Relaxed structures: Pnma SrRuO3(100) on Pm-3m LaAlO3(110)

1 cell of SrRuO3(100) on 2 of LaAlO3(110), with [001] along [1-10]; the film is strained by −3.8% and −4.1% in the plane and +4.4% along its normal. The learned potential PET-MAD placed the film on the substrate, for up to three pairs of terminations. DFT then relaxed up to 6 Å on each side of the interface, with the rest of the substrate held and the rest of the film rigid, and the same atoms of each slab alone.

The interface (14 Al, 14 La, 72 O, 10 Ru and 10 Sr atoms), relaxed in r2SCAN+rVV10:
120
Lattice="0 5.3384 0 -7.5497 0 0 0 0 46.08" pbc="T T F"
O -5.662 4.324 6.747
O -1.887 4.324 6.747
O -7.549 2.528 7.648
O -3.774 2.528 7.648
La -3.774 5.275 7.712
La 0.001 5.275 7.712
Al -5.661 2.824 7.821
Al -1.886 2.824 7.821
O -5.661 1.278 8.956
O -1.886 1.278 8.956
O -5.662 3.895 9.273
O -1.887 3.895 9.273
Al -5.661 0.003 10.431
O -3.775 0.019 10.431
Al -1.887 0.003 10.431
O 0 0.019 10.431
La -3.777 2.647 10.457
La -0.002 2.647 10.457
O -5.662 1.38 11.725
O -1.887 1.38 11.725
O -5.66 4.064 11.839
O -1.885 4.064 11.839
La -3.775 0 13.107
La 0 0 13.107
Al -5.662 2.669 13.107
O -3.775 2.669 13.107
Al -1.887 2.669 13.107
O 0 2.669 13.107
O -5.662 1.335 14.442
O -1.887 1.335 14.442
O -5.662 4.004 14.442
O -1.887 4.004 14.442
Al -5.662 0 15.777
O -3.775 0 15.777
Al -1.887 0 15.777
O 0 0 15.777
La -3.775 2.669 15.777
La 0 2.669 15.777
O -5.662 1.335 17.111
O -1.887 1.335 17.111
O -5.662 4.004 17.111
O -1.887 4.004 17.111
La -3.775 0 18.446
La 0 0 18.446
Al -5.662 2.669 18.446
O -3.775 2.669 18.446
Al -1.887 2.669 18.446
O 0 2.669 18.446
O -5.625 1.347 19.797
O -1.924 1.346 19.797
O -5.7 4.019 19.768
O -1.85 4.019 19.768
O 0 0.1 21.123
La -3.775 2.671 21.122
La 0 2.674 21.111
O -3.775 5.245 21.118
Al -5.657 5.336 21.117
Al -1.893 5.336 21.117
O -5.758 3.978 22.424
O -1.793 3.978 22.424
O -5.566 1.305 22.488
O -1.984 1.305 22.487
La 0 0.015 23.75
La -3.775 0.002 23.806
O 0 2.51 23.756
Al -5.652 2.675 23.783
Al -1.899 2.675 23.783
O -3.775 2.836 23.751
O -5.821 4.079 25.048
O -1.73 4.079 25.048
O -5.511 1.388 25.181
O -2.039 1.388 25.181
Sr 0 2.691 26.389
O 0 0.253 26.541
O -3.775 5.055 26.463
Sr -3.775 2.602 26.615
Ru -5.657 5.318 26.592
Ru -1.893 5.318 26.592
O -5.897 3.835 27.858
O -1.653 3.835 27.858
O -5.442 1.187 28.128
O -2.108 1.187 28.128
O -3.775 2.973 29.338
Sr 0 5.268 29.262
Ru -5.659 2.656 29.424
Ru -1.891 2.656 29.424
O 0 2.347 29.505
Sr -3.775 0.049 29.615
O -5.876 4.162 30.697
O -1.674 4.162 30.697
O -5.423 1.491 31.013
O -2.127 1.491 31.013
Sr 0 2.686 32.163
Ru -5.663 0 32.291
Ru -1.888 0 32.291
O 0 0.294 32.313
O -3.775 5.043 32.27
Sr -3.775 2.651 32.42
O -5.879 3.848 33.566
O -1.671 3.848 33.566
O -5.446 1.179 33.904
O -2.104 1.179 33.904
Sr 0 5.32 35.049
O 0 2.374 35.199
Ru -5.663 2.669 35.178
Ru -1.888 2.669 35.178
O -3.775 2.964 35.157
Sr -3.775 0.017 35.307
O -5.879 4.159 36.452
O -1.671 4.159 36.452
O -5.446 1.489 36.79
O -2.104 1.489 36.79
Sr 0 2.686 37.935
O -3.775 5.043 38.043
Ru -5.663 0 38.064
Ru -1.888 0 38.064
O 0 0.294 38.085
Sr -3.775 2.651 38.193
O -5.879 3.848 39.339
O -1.671 3.848 39.339

The strained slab of Pnma SrRuO3(100) alone (30 O, 10 Ru and 10 Sr atoms), relaxed in r2SCAN+rVV10:
50
Lattice="0 5.3384 0 -7.5497 0 0 0 0 28" pbc="T T F"
O -5.548 1.491 7.133
O -2.009 1.482 7.1
Sr -0.024 2.658 7.899
O -3.788 4.934 8.045
Ru -1.917 0.005 8.186
Ru -5.612 0.078 8.287
O 0 0.177 8.313
Sr -3.753 2.55 8.462
O -5.876 3.726 9.432
O -1.681 3.737 9.458
O -5.429 1.027 9.975
O -2.116 1.107 9.968
Sr -0.02 5.201 10.888
Ru -5.682 2.632 11.103
Ru -1.896 2.629 11.128
O -3.787 2.947 11.074
O -0.008 2.308 11.207
Sr -3.766 0.008 11.401
O -5.891 4.142 12.397
O -1.675 4.146 12.422
O -5.437 1.49 12.763
O -2.123 1.488 12.756
Sr 0.001 2.676 13.871
O 0.001 0.284 14.021
O -3.774 5.033 13.979
Ru -5.662 5.328 14
Ru -1.887 5.328 14
Sr -3.774 2.641 14.129
O -5.878 3.838 15.274
O -1.67 3.838 15.274
O -5.445 1.169 15.612
O -2.104 1.169 15.612
Sr 0.001 5.31 16.757
O 0.001 2.364 16.907
Ru -5.662 2.659 16.886
Ru -1.887 2.659 16.886
O -3.774 2.954 16.865
Sr -3.774 0.007 17.015
O -5.878 4.148 18.161
O -1.67 4.148 18.161
O -5.445 1.479 18.498
O -2.104 1.479 18.498
Sr 0.001 2.676 19.644
O 0.001 0.284 19.794
O -3.774 5.033 19.752
Ru -5.662 5.328 19.773
Ru -1.887 5.328 19.773
Sr -3.774 2.641 19.902
O -5.878 3.838 21.047
O -1.67 3.838 21.047
